Relaxed structures from a DFT study of Ru on Al's site at the 1/2⟨110⟩ 60° dislocation in Al (Fm-3m)

They can include metastable forms and reference structures, such as a clean host or a free molecule. Learned potentials proposed many of the starting structures, and made any amorphous part.

The defect in the dipole's cell (Al629Ru), relaxed in PBEsol with the first 423 atoms held:
630
Lattice="43.3893 0 -0.7098 1.2841 27.7781 0.7352 0 0 8.5178" pbc="T T T"
Al 42.283 10.453 -0.291
Al 39.009 12.646 -0.262
Al 27.617 3.15 -0.191
Al 22.583 3.271 -0.233
Al 24.313 5.518 -0.17
Al 40.767 8.048 -0.192
Al 37.442 10.248 -0.186
Al 36.067 0.99 -0.058
Al 32.639 3.179 -0.118
Al 37.671 3.33 -0.068
Al 29.294 5.449 -0.14
Al 34.268 5.519 -0.109
Al 39.254 5.678 -0.104
Al 26.018 7.792 -0.125
Al 30.944 7.769 -0.119
Al 21.109 7.94 -0.125
Al 35.867 7.873 -0.133
Al 41.154 1.187 -0.003
Al 42.734 3.523 -0.03
Al 2.209 8.272 0.344
Al 3.698 10.674 0.251
Al 0.896 5.864 0.652
Al 2.873 1.386 0.794
Al 4.491 3.717 0.83
Al 39.265 24.295 0.781
Al 44.328 24.488 0.819
Al 40.845 26.63 0.753
Al 41.233 19.77 0.943
Al 42.745 22.14 0.854
Al 8.019 1.49 0.991
Al 42.991 15.171 1.014
Al 39.718 17.365 1.043
Al 18.273 1.177 1.109
Al 13.153 1.408 1.09
Al 9.747 3.768 1.118
Al 6.125 5.994 1.135
Al 41.42 12.756 1.096
Al 38.171 14.949 1.142
Al 25.104 3.194 1.203
Al 20.053 3.373 1.179
Al 14.944 3.61 1.175
Al 21.814 5.596 1.242
Al 43.195 8.152 1.166
Al 39.868 10.345 1.187
Al 36.594 12.546 1.214
Al 33.527 0.907 1.316
Al 30.129 3.143 1.265
Al 35.153 3.246 1.332
Al 26.805 5.466 1.262
Al 31.78 5.468 1.298
Al 36.758 5.592 1.316
Al 16.768 5.804 1.251
Al 41.759 5.77 1.322
Al 11.492 6.012 1.274
Al 28.48 7.762 1.299
Al 33.406 7.808 1.298
Al 23.559 7.853 1.292
Al 18.676 8.045 1.302
Al 38.322 7.954 1.264
Al 13.914 8.303 1.338
Al 35.008 10.167 1.269
Al 38.609 1.086 1.392
Al 40.196 3.424 1.367
Al 9.278 8.399 1.398
Al 15.6 10.571 1.396
Al 17.28 12.84 1.433
Al 10.841 10.766 1.463
Al 12.485 13.056 1.479
Al 14.131 15.335 1.505
Al 9.285 15.421 1.545
Al 15.8 17.611 1.541
Al 2.543 26.828 1.519
Al 4.59 8.361 1.597
Al 6.091 10.733 1.584
Al 7.673 13.087 1.55
Al 4.438 15.35 1.617
Al 1.169 17.57 1.647
Al 6.042 17.709 1.586
Al 10.927 17.733 1.557
Al 2.744 19.945 1.594
Al 12.593 20.028 1.586
Al 7.667 20.05 1.58
Al 4.342 22.299 1.57
Al 14.298 22.302 1.631
Al 9.317 22.37 1.6
Al 5.97 24.639 1.578
Al 7.621 26.969 1.622
Al 2.851 12.971 1.67
Al 16.026 24.549 1.694
Al 10.992 24.67 1.651
Al 12.698 26.944 1.728
Al 1.298 10.569 1.763
Al 17.784 26.762 1.766
Al 1.9 3.621 2.147
Al 38.295 26.529 2.14
Al 0.314 1.288 2.159
Al 3.465 5.945 2.217
Al 41.802 24.394 2.223
Al 43.389 26.731 2.198
Al 5.437 1.463 2.298
Al 43.678 19.864 2.326
Al 40.24 22.048 2.268
Al 7.12 3.751 2.441
Al 43.83 12.869 2.449
Al 42.132 17.473 2.403
Al 38.805 19.665 2.425
Al 15.714 1.298 2.523
Al 10.59 1.477 2.476
Al 42.283 10.453 2.548
Al 40.58 15.061 2.495
Al 27.617 3.15 2.649
Al 22.583 3.271 2.606
Al 17.508 3.488 2.596
Al 12.357 3.721 2.583
Al 40.767 8.048 2.648
Al 39.009 12.646 2.577
Al 32.639 3.179 2.722
Al 29.294 5.449 2.7
Al 24.312 5.518 2.669
Al 34.268 5.519 2.73
Al 19.304 5.694 2.663
Al 39.254 5.678 2.736
Al 14.176 5.92 2.684
Al 8.78 6.023 2.666
Al 26.018 7.792 2.714
Al 30.943 7.769 2.72
Al 21.109 7.94 2.714
Al 35.867 7.873 2.706
Al 16.274 8.166 2.736
Al 37.442 10.248 2.653
Al 36.067 0.99 2.781
Al 41.154 1.187 2.837
Al 37.671 3.33 2.771
Al 42.734 3.523 2.809
Al 11.592 8.408 2.785
Al 17.988 10.436 2.791
Al 13.221 10.698 2.846
Al 6.946 8.365 2.88
Al 8.466 10.761 2.934
Al 14.886 12.964 2.875
Al 10.078 13.096 2.929
Al 11.711 15.399 2.942
Al 5.264 13.044 3.023
Al 6.861 15.402 2.995
Al 3.602 17.651 3.031
Al 8.484 17.739 2.988
Al 13.367 17.689 2.969
Al 5.204 20.01 3.003
Al 15.051 19.967 3.008
Al 10.131 20.057 3.002
Al 1.852 22.226 2.984
Al 6.83 22.35 3.002
Al 11.806 22.353 3.037
Al 3.457 24.572 2.968
Al 8.481 24.676 3.034
Al 5.082 26.911 2.983
Al 3.698 10.674 3.091
Al 2.017 15.271 3.087
Al 13.506 24.626 3.097
Al 10.161 26.978 3.105
Al 2.209 8.272 3.184
Al 15.237 26.868 3.173
Al 0.896 5.864 3.491
Al 2.873 1.386 3.633
Al 39.265 24.295 3.62
Al 40.845 26.63 3.592
Al 4.491 3.717 3.669
Al 42.745 22.14 3.694
Al 44.328 24.488 3.658
Al 8.019 1.49 3.83
Al 41.233 19.77 3.782
Al 18.273 1.177 3.948
Al 13.153 1.408 3.929
Al 41.42 12.756 3.935
Al 42.991 15.171 3.853
Al 39.718 17.365 3.882
Al 25.104 3.194 4.042
Al 20.053 3.373 4.018
Al 14.944 3.61 4.014
Al 9.747 3.768 3.958
Al 6.125 5.994 3.974
Al 43.195 8.152 4.005
Al 39.868 10.345 4.027
Al 38.171 14.949 3.981
Al 30.129 3.143 4.105
Al 26.805 5.466 4.102
Al 31.78 5.468 4.137
Al 21.814 5.596 4.082
Al 16.768 5.804 4.09
Al 11.492 6.012 4.114
Al 28.48 7.762 4.138
Al 33.406 7.808 4.137
Al 23.559 7.853 4.131
Al 18.676 8.045 4.142
Al 38.322 7.954 4.104
Al 35.008 10.167 4.108
Al 36.594 12.546 4.053
Al 33.527 0.907 4.155
Al 38.609 1.086 4.231
Al 35.153 3.246 4.171
Al 40.196 3.424 4.206
Al 36.758 5.592 4.155
Al 41.759 5.77 4.161
Al 13.914 8.303 4.177
Al 9.278 8.399 4.238
Al 15.6 10.571 4.235
Al 10.841 10.766 4.302
Al 17.28 12.84 4.272
Al 12.485 13.056 4.318
Al 14.131 15.335 4.344
Al 4.59 8.361 4.436
Al 6.091 10.733 4.423
Al 7.673 13.087 4.389
Al 9.285 15.421 4.384
Al 15.8 17.611 4.38
Al 6.042 17.709 4.425
Al 10.927 17.733 4.397
Al 2.744 19.945 4.433
Al 12.593 20.028 4.425
Al 7.667 20.05 4.419
Al 4.342 22.299 4.409
Al 9.317 22.37 4.44
Al 5.97 24.639 4.417
Al 2.543 26.828 4.358
Al 2.851 12.971 4.509
Al 4.438 15.35 4.456
Al 1.169 17.57 4.487
Al 14.298 22.302 4.47
Al 16.026 24.549 4.533
Al 10.992 24.67 4.49
Al 7.621 26.969 4.461
Al 1.298 10.569 4.602
Al 17.784 26.762 4.605
Al 12.698 26.944 4.567
Al 0.314 1.288 4.998
Al 1.9 3.621 4.986
Al 38.295 26.529 4.98
Al 43.389 26.731 5.037
Al 5.437 1.463 5.137
Al 3.465 5.945 5.056
Al 40.24 22.048 5.107
Al 41.802 24.394 5.062
Al 42.132 17.473 5.243
Al 43.678 19.864 5.165
Al 10.59 1.477 5.316
Al 7.12 3.751 5.281
Al 43.83 12.869 5.289
Al 40.58 15.061 5.334
Al 38.805 19.665 5.265
Al 15.714 1.298 5.362
Al 22.583 3.271 5.445
Al 17.508 3.488 5.436
Al 12.357 3.721 5.422
Al 42.283 10.453 5.387
Al 39.009 12.646 5.417
Al 27.617 3.15 5.488
Al 29.294 5.449 5.539
Al 24.312 5.518 5.508
Al 19.304 5.694 5.502
Al 14.176 5.92 5.523
Al 8.78 6.023 5.506
Al 35.867 7.873 5.545
Al 40.767 8.048 5.487
Al 37.442 10.248 5.493
Al 36.067 0.99 5.62
Al 32.639 3.179 5.561
Al 37.671 3.33 5.61
Al 42.734 3.523 5.648
Al 34.268 5.519 5.57
Al 39.254 5.678 5.575
Al 26.018 7.792 5.553
Al 30.944 7.769 5.56
Al 21.109 7.94 5.553
Al 16.274 8.166 5.576
Al 11.592 8.408 5.624
Al 17.988 10.436 5.63
Al 41.154 1.187 5.676
Al 6.946 8.365 5.72
Al 13.221 10.698 5.685
Al 14.886 12.964 5.714
Al 8.466 10.761 5.773
Al 10.078 13.096 5.768
Al 6.861 15.402 5.835
Al 11.711 15.399 5.781
Al 8.484 17.739 5.827
Al 13.367 17.689 5.809
Al 5.204 20.01 5.842
Al 15.051 19.967 5.847
Al 10.131 20.057 5.841
Al 1.852 22.226 5.823
Al 6.83 22.35 5.841
Al 3.457 24.572 5.807
Al 5.082 26.911 5.823
Al 3.698 10.674 5.93
Al 5.264 13.044 5.863
Al 2.017 15.271 5.926
Al 3.602 17.651 5.871
Al 11.806 22.353 5.877
Al 13.506 24.626 5.936
Al 8.481 24.676 5.873
Al 10.161 26.978 5.945
Al 2.209 8.272 6.023
Al 15.237 26.868 6.012
Al 0.896 5.864 6.33
Al 40.845 26.63 6.432
Al 2.873 1.386 6.472
Al 4.491 3.717 6.508
Al 42.745 22.14 6.533
Al 39.265 24.295 6.459
Al 44.328 24.488 6.497
Al 41.233 19.77 6.622
Al 8.019 1.49 6.669
Al 42.991 15.171 6.692
Al 39.718 17.365 6.722
Al 18.273 1.177 6.787
Al 13.153 1.408 6.769
Al 9.747 3.768 6.797
Al 6.125 5.994 6.814
Al 43.195 8.152 6.845
Al 41.42 12.756 6.775
Al 38.171 14.949 6.82
Al 30.129 3.143 6.944
Al 25.104 3.194 6.882
Al 20.053 3.373 6.858
Al 14.944 3.61 6.853
Al 26.805 5.466 6.941
Al 21.814 5.596 6.921
Al 16.768 5.804 6.929
Al 38.322 7.954 6.943
Al 35.008 10.167 6.948
Al 39.868 10.345 6.866
Al 36.594 12.546 6.893
Al 33.527 0.907 6.995
Al 35.153 3.246 7.01
Al 40.196 3.424 7.046
Al 31.78 5.468 6.976
Al 36.758 5.592 6.995
Al 41.759 5.77 7
Al 11.493 6.012 6.953
Al 28.48 7.762 6.977
Al 33.406 7.808 6.976
Al 23.559 7.853 6.971
Al 18.676 8.045 6.981
Al 13.914 8.303 7.016
Al 38.609 1.086 7.071
Al 9.278 8.399 7.077
Al 15.6 10.571 7.074
Al 10.841 10.766 7.142
Al 17.28 12.84 7.112
Al 7.673 13.087 7.228
Al 12.485 13.056 7.157
Al 14.131 15.335 7.183
Al 9.285 15.421 7.223
Al 15.8 17.611 7.219
Al 10.927 17.733 7.236
Al 4.342 22.299 7.248
Al 2.543 26.828 7.197
Al 4.59 8.361 7.275
Al 6.091 10.733 7.262
Al 2.851 12.971 7.348
Al 4.438 15.35 7.295
Al 1.169 17.57 7.326
Al 6.042 17.709 7.265
Al 2.744 19.945 7.273
Al 12.593 20.028 7.264
Al 7.667 20.05 7.258
Al 14.298 22.302 7.31
Al 9.317 22.37 7.279
Al 5.97 24.639 7.256
Al 10.992 24.67 7.33
Al 7.621 26.969 7.301
Al 1.298 10.569 7.442
Al 16.026 24.549 7.372
Al 17.784 26.762 7.445
Al 12.698 26.944 7.406
Al 0.314 1.288 7.838
Al 1.9 3.621 7.826
Al 38.295 26.529 7.819
Al 3.465 5.945 7.895
Al 40.24 22.048 7.947
Al 41.802 24.394 7.901
Al 43.389 26.731 7.876
Al 5.437 1.463 7.977
Al 43.678 19.864 8.005
Al 7.12 3.751 8.12
Al 43.83 12.869 8.128
Al 42.132 17.473 8.082
Al 38.805 19.665 8.104
Al 15.714 1.298 8.202
Al 10.59 1.477 8.155
Al 40.58 15.061 8.174
Al 17.508 3.488 8.275
Al 12.357 3.721 8.262
Al 19.304 5.694 8.341
Al 8.78 6.023 8.345
Al 14.176 5.92 8.362
Al 16.274 8.166 8.415
Al 11.592 8.408 8.464
Al 17.988 10.436 8.47
Al 13.221 10.698 8.524
Al 6.946 8.365 8.559
Al 8.466 10.761 8.613
Al 14.886 12.964 8.553
Al 10.078 13.096 8.607
Al 11.711 15.399 8.621
Al 13.367 17.689 8.648
Al 3.457 24.572 8.647
Al 5.264 13.044 8.702
Al 6.861 15.402 8.674
Al 3.602 17.651 8.71
Al 8.484 17.739 8.667
Al 5.204 20.01 8.681
Al 15.051 19.967 8.687
Al 10.131 20.057 8.68
Al 1.852 22.226 8.663
Al 6.83 22.35 8.681
Al 11.806 22.353 8.716
Al 8.481 24.676 8.713
Al 5.082 26.911 8.662
Al 2.017 15.271 8.766
Al 13.506 24.626 8.776
Al 10.161 26.978 8.784
Al 15.237 26.868 8.852
Al 25.915 0.869 -0.266
Al 20.83 1.06 -0.306
Al 30.977 0.845 -0.155
Al 34.174 12.467 -0.157
Al 27.682 10.087 -0.1
Al 32.569 10.11 -0.125
Al 22.814 10.217 -0.081
Al 29.324 12.398 -0.087
Al 30.952 14.724 -0.092
Al 24.49 12.495 -0.046
Al 26.136 14.811 -0.022
Al 28.823 23.988 0.321
Al 23.648 24.222 0.293
Al 32.51 21.826 0.388
Al 25.468 26.39 0.371
Al 30.569 26.307 0.484
Al 34.117 24.107 0.652
Al 35.737 26.434 0.671
Al 37.715 21.955 0.814
Al 23.383 0.943 1.129
Al 36.394 19.551 1.109
Al 28.444 0.833 1.201
Al 34.909 17.151 1.21
Al 25.244 10.132 1.332
Al 30.125 10.083 1.312
Al 31.746 12.419 1.307
Al 33.352 14.774 1.275
Al 30.122 17.08 1.341
Al 20.392 10.317 1.353
Al 26.902 12.422 1.352
Al 22.073 12.591 1.391
Al 28.54 14.723 1.361
Al 23.723 14.852 1.426
Al 27.024 19.308 1.439
Al 31.621 19.45 1.404
Al 18.943 15.119 1.469
Al 25.375 17.091 1.474
Al 20.634 17.4 1.507
Al 22.38 19.676 1.554
Al 17.509 19.881 1.586
Al 29.804 21.765 1.62
Al 24.435 21.884 1.598
Al 19.298 22.126 1.64
Al 26.257 24.052 1.722
Al 21.097 24.34 1.704
Al 28.014 26.322 1.823
Al 22.901 26.524 1.777
Al 31.475 24.048 1.89
Al 33.161 26.353 2.019
Al 35.146 21.873 2.105
Al 36.709 24.199 2.158
Al 20.829 1.061 2.533
Al 37.313 17.251 2.535
Al 25.914 0.863 2.574
Al 35.761 14.849 2.627
Al 30.981 0.845 2.685
Al 27.684 10.092 2.743
Al 32.568 10.11 2.714
Al 34.174 12.468 2.681
Al 30.938 14.746 2.746
Al 32.503 17.088 2.706
Al 33.995 19.458 2.691
Al 22.812 10.211 2.76
Al 29.325 12.405 2.753
Al 24.483 12.485 2.795
Al 19.675 12.715 2.832
Al 26.133 14.749 2.825
Al 27.762 17.045 2.841
Al 21.335 14.994 2.871
Al 16.545 15.237 2.908
Al 23.01 17.264 2.908
Al 18.228 17.512 2.948
Al 29.278 19.412 2.898
Al 24.757 19.511 2.949
Al 19.96 19.781 2.995
Al 27.093 21.695 2.992
Al 21.838 22.023 3.049
Al 16.792 22.224 3.058
Al 23.671 24.204 3.123
Al 18.554 24.449 3.122
Al 32.48 21.819 3.219
Al 28.827 24.007 3.161
Al 25.469 26.384 3.216
Al 20.338 26.648 3.19
Al 30.573 26.302 3.323
Al 34.115 24.1 3.491
Al 35.731 26.432 3.509
Al 37.716 21.953 3.652
Al 36.393 19.547 3.947
Al 28.443 0.83 4.04
Al 23.382 0.943 3.971
Al 34.908 17.148 4.04
Al 31.748 12.419 4.14
Al 33.349 14.775 4.113
Al 25.244 10.129 4.171
Al 30.124 10.081 4.151
Al 20.392 10.318 4.192
Al 26.903 12.416 4.201
Al 22.073 12.591 4.235
Al 28.542 14.717 4.213
Al 30.116 17.078 4.22
Al 23.723 14.852 4.269
Al 18.944 15.12 4.31
Al 25.38 17.093 4.278
Al 31.625 19.445 4.254
Al 20.636 17.401 4.354
Al 27.015 19.338 4.402
Al 22.38 19.677 4.409
Al 17.509 19.881 4.424
Al 24.416 21.892 4.45
Al 29.798 21.77 4.462
Al 19.301 22.126 4.474
Al 21.093 24.344 4.538
Al 26.26 24.033 4.571
Al 22.901 26.527 4.609
Al 31.467 24.036 4.736
Al 28.014 26.312 4.667
Al 35.159 21.871 4.939
Al 33.159 26.349 4.855
Al 36.714 24.199 4.996
Al 25.916 0.865 5.416
Al 20.831 1.059 5.373
Al 37.311 17.252 5.373
Al 30.976 0.841 5.522
Al 34.174 12.467 5.521
Al 35.763 14.85 5.467
Al 32.527 17.077 5.541
Al 34.007 19.452 5.526
Al 27.683 10.084 5.584
Al 32.57 10.109 5.553
Al 22.816 10.216 5.599
Al 29.324 12.393 5.597
Al 24.491 12.491 5.637
Al 30.95 14.723 5.586
Al 19.677 12.719 5.672
Al 26.138 14.802 5.668
Al 21.341 15.004 5.712
Al 16.542 15.235 5.747
Al 27.776 17.096 5.724
Al 23.05 17.289 5.746
Al 18.225 17.51 5.789
Al 29.269 19.468 5.806
Al 24.785 19.583 5.847
Al 19.954 19.779 5.836
Al 27.063 21.644 5.894
Al 21.801 22.039 5.885
Al 16.793 22.223 5.897
Al 28.811 23.973 6.011
Al 23.643 24.229 5.955
Al 18.551 24.45 5.96
Al 20.335 26.651 6.029
Al 32.556 21.828 6.055
Al 25.473 26.38 6.056
Al 30.563 26.299 6.157
Al 34.136 24.114 6.326
Al 35.742 26.437 6.348
Al 37.716 21.955 6.493
Al 23.38 0.945 6.809
Al 36.395 19.551 6.786
Al 28.44 0.829 6.881
Al 34.912 17.146 6.884
Al 25.247 10.133 7.008
Al 30.128 10.076 6.991
Al 20.393 10.32 7.032
Al 26.904 12.445 7.036
Al 31.751 12.417 6.984
Al 33.36 14.769 6.954
Al 30.187 17.032 7.033
Al 22.078 12.602 7.073
Al 28.541 14.747 7.05
Al 23.736 14.876 7.105
Al 18.945 15.124 7.148
Al 25.419 17.198 7.136
Al 31.64 19.444 7.084
Al 20.652 17.405 7.189
Ru 27.032 19.29 7.165
Al 22.383 19.69 7.241
Al 17.506 19.881 7.265
Al 29.976 21.832 7.315
Al 24.313 21.945 7.298
Al 19.295 22.128 7.316
Al 26.248 24.011 7.4
Al 21.082 24.351 7.381
Al 28.009 26.3 7.504
Al 22.898 26.526 7.451
Al 31.532 24.087 7.577
Al 33.18 26.367 7.696
Al 35.146 21.873 7.782
Al 36.707 24.198 7.837
Al 37.311 17.252 8.213
Al 35.764 14.85 8.308
Al 32.532 17.076 8.39
Al 34.002 19.459 8.37
Al 19.676 12.719 8.511
Al 21.34 15.003 8.545
Al 27.779 17.094 8.477
Al 29.272 19.465 8.508
Al 16.542 15.235 8.586
Al 23.046 17.287 8.584
Al 18.225 17.509 8.624
Al 24.793 19.559 8.577
Al 27.061 21.639 8.616
Al 19.953 19.779 8.673
Al 21.804 22.035 8.735
Al 16.793 22.223 8.737
Al 18.552 24.449 8.8
Al 20.336 26.649 8.87
